Relaxed crystal structures

Ga2O3 (I4/mmm), relaxed in r2SCAN+rVV10:
{"group": "I4/mmm", "cell": {"a": 2.955, "c": 11.588}, "sites": [["Ga", "4e", 0, 0, 0.1488], ["O", "2a", 0, 0, 0], ["O", "4e", 0, 0, 0.3189]]}

UO2(O2) (I4/mmm), relaxed in r2SCAN+rVV10:
{"group": "I4/mmm", "cell": {"a": 3.599, "c": 10.469}, "sites": [["U", "2a", 0, 0, 0], ["O", "4e", 0, 0, 0.1661], ["O", "4e", 0, 0, 0.4287]]}

Bi2O3 (I4/mmm), relaxed in r2SCAN+rVV10:
{"group": "I4/mmm", "cell": {"a": 3.428, "c": 14.7}, "sites": [["Bi", "4e", 0, 0, 0.138], ["O", "2a", 0, 0, 0], ["O", "4e", 0, 0, 0.3462]]}

Tl2HgO2 (I4/mmm), relaxed in r2SCAN+rVV10:
{"group": "I4/mmm", "cell": {"a": 4.08, "c": 12.603}, "sites": [["Tl", "4e", 0, 0, 0.3458], ["Hg", "2a", 0, 0, 0], ["O", "4e", 0, 0, 0.1583]]}

Ag2HgO2 (I4/mmm), relaxed in r2SCAN+rVV10:
{"group": "I4/mmm", "cell": {"a": 3.287, "c": 14.417}, "sites": [["Ag", "4e", 0, 0, 0.3203], ["Hg", "2a", 0, 0, 0], ["O", "4e", 0, 0, 0.1398]]}

Na2CdO2 (I4/mmm), relaxed in r2SCAN+rVV10:
{"group": "I4/mmm", "cell": {"a": 3.349, "c": 13.325}, "sites": [["Na", "4e", 0, 0, 0.3211], ["Cd", "2a", 0, 0, 0], ["O", "4e", 0, 0, 0.1473]]}
